Relaxed structures: Fm-3m BaO(100) on Fm-3m SrO(100)

4 cells of BaO(100) on 5 of SrO(100), with [01-1] along [01-3]; the film is strained by +4.3% and +4.3% in the plane and −2.4% along its normal. The learned potential PET-MAD placed the film on the substrate, for up to three pairs of terminations. DFT then relaxed up to 6 Å on each side of the interface, with the rest of the substrate held and the rest of the film rigid, and the same atoms of each slab alone.

The interface (28 Ba, 63 O and 35 Sr atoms), relaxed in r2SCAN+rVV10:
126
Lattice="3.6408 7.2816 0 -7.2816 3.6408 0 0 0 48" pbc="T T F"
Sr 0 0 6.819
Sr -3.641 3.641 6.819
Sr 0 3.641 6.819
Sr -3.641 7.282 6.819
Sr 0 7.282 6.819
O -1.821 1.816 6.89
O -5.462 5.457 6.89
O -1.822 5.457 6.89
O 1.819 5.457 6.89
O -1.822 9.098 6.89
O -0.001 0.001 9.37
Sr -1.82 1.822 9.369
O -3.642 3.642 9.37
O -0.001 3.642 9.37
Sr -5.461 5.463 9.369
Sr -1.82 5.463 9.369
Sr 1.821 5.463 9.369
O -3.642 7.283 9.37
O -0.001 7.283 9.37
Sr -1.82 9.104 9.369
Sr 0 0 11.95
O -1.82 1.82 11.95
Sr -3.641 3.641 11.95
Sr 0 3.641 11.95
O -5.461 5.461 11.95
O -1.82 5.461 11.95
O 1.82 5.461 11.95
Sr -3.641 7.282 11.95
Sr 0 7.282 11.95
O -1.82 9.102 11.95
O 0 0 14.525
Sr -1.82 1.82 14.525
O -3.641 3.641 14.525
O 0 3.641 14.525
Sr -5.461 5.461 14.525
Sr -1.82 5.461 14.525
Sr 1.82 5.461 14.525
O -3.641 7.282 14.525
O 0 7.282 14.525
Sr -1.82 9.102 14.525
Sr 0 0 17.099
O -1.82 1.82 17.099
Sr -3.641 3.641 17.099
Sr 0 3.641 17.099
O -5.461 5.461 17.099
O -1.82 5.461 17.099
O 1.82 5.461 17.099
Sr -3.641 7.282 17.099
Sr 0 7.282 17.099
O -1.82 9.102 17.099
O -3.634 3.614 19.636
Sr -1.809 5.508 19.643
Sr -1.769 1.783 19.666
O 0.001 3.662 19.713
Sr -5.486 5.462 19.675
Sr 1.824 5.481 19.709
O -3.681 7.287 19.683
O 0.022 7.309 19.7
Sr -1.848 9.067 19.674
O -3.621 10.9 19.689
Sr -3.577 3.585 22
O -1.906 5.487 22.073
O -1.729 1.864 22.202
Sr -0.09 3.759 22.244
O -5.399 5.347 22.189
O -1.802 9.053 22.229
O 1.779 5.487 22.293
Sr -3.754 7.189 22.268
Sr 0.028 7.366 22.316
Sr -7.161 3.583 22.361
Ba -0.996 1.906 25.019
O -6.613 3.494 25.047
Ba -4.208 4.62 25.033
O 0.398 8.009 25.035
O -0.979 4.392 25.135
Ba 1.278 5.542 25.084
O -4.35 7.032 25.062
Ba -2.127 8.318 25.066
O -4.131 4.317 27.634
Ba -1.38 4.812 27.645
O -0.755 2.194 27.782
O 1.38 5.9 27.774
Ba -4.822 6.986 27.762
O -2.342 7.988 27.773
Ba 0.399 8.47 27.779
Ba -3.171 10.626 27.765
Ba -0.436 2.284 30.425
Ba -4.077 4.104 30.425
O -1.346 5.014 30.425
Ba 1.384 5.925 30.425
O -4.987 6.835 30.425
Ba -2.256 7.745 30.425
O 0.474 8.655 30.425
O -3.167 10.476 30.425
O -0.436 2.284 33.117
O -4.077 4.104 33.117
Ba -1.346 5.014 33.117
O 1.384 5.925 33.117
Ba -4.987 6.835 33.117
O -2.256 7.745 33.117
Ba 0.474 8.655 33.117
Ba -3.167 10.476 33.117
Ba -0.436 2.284 35.81
Ba -4.077 4.104 35.81
O -1.346 5.014 35.81
Ba 1.384 5.925 35.81
O -4.987 6.835 35.81
Ba -2.256 7.745 35.81
O 0.474 8.655 35.81
O -3.167 10.476 35.81
Ba -1.333 5.081 38.52
Ba -4.974 6.902 38.52
Ba 0.488 8.722 38.52
Ba -3.153 10.543 38.52
O -0.449 2.253 38.565
O -4.09 4.074 38.565
O 1.372 5.894 38.565
O -2.269 7.715 38.565
O -1.472 4.707 41.039
O -5.113 6.528 41.039
O 0.348 8.348 41.039
O -3.293 10.169 41.039
Ba -0.408 2.36 41.165
Ba -4.049 4.18 41.165
Ba 1.412 6.001 41.165
Ba -2.229 7.821 41.165

The strained slab of Fm-3m BaO(100) alone (28 Ba and 28 O atoms), relaxed in r2SCAN+rVV10:
56
Lattice="3.6408 7.2816 0 -7.2816 3.6408 0 0 0 30.24" pbc="T T F"
Ba -0.51 2.302 7.098
Ba -4.134 4.157 7.097
Ba 1.309 5.943 7.097
Ba -2.313 7.8 7.098
O -1.087 4.86 7.211
O -4.717 6.71 7.211
O 0.727 8.504 7.21
O -2.895 10.352 7.211
O -0.428 2.267 9.676
O -4.059 4.099 9.677
Ba -1.394 5.046 9.731
O 1.398 5.912 9.677
Ba -5.031 6.867 9.73
O -2.245 7.738 9.677
Ba 0.432 8.687 9.731
Ba -3.212 10.507 9.732
Ba -0.434 2.289 12.429
Ba -4.075 4.109 12.429
O -1.345 5.02 12.429
Ba 1.386 5.93 12.429
O -4.985 6.84 12.429
Ba -2.255 7.75 12.429
O 0.476 8.66 12.429
O -3.165 10.481 12.429
O -0.434 2.289 15.121
O -4.075 4.109 15.121
Ba -1.345 5.02 15.121
O 1.386 5.93 15.121
Ba -4.985 6.84 15.121
O -2.255 7.75 15.121
Ba 0.476 8.66 15.121
Ba -3.165 10.481 15.121
Ba -0.434 2.289 17.813
Ba -4.075 4.109 17.813
O -1.345 5.02 17.813
Ba 1.386 5.93 17.813
O -4.985 6.84 17.813
Ba -2.255 7.75 17.813
O 0.476 8.66 17.813
O -3.165 10.481 17.813
Ba -1.331 5.087 20.524
Ba -4.972 6.907 20.524
Ba 0.489 8.727 20.524
Ba -3.152 10.548 20.524
O -0.447 2.259 20.569
O -4.088 4.079 20.569
O 1.373 5.899 20.569
O -2.268 7.72 20.569
O -1.471 4.713 23.042
O -5.112 6.533 23.042
O 0.35 8.354 23.042
O -3.291 10.174 23.042
Ba -0.407 2.365 23.169
Ba -4.047 4.186 23.169
Ba 1.414 6.006 23.169
Ba -2.227 7.826 23.169
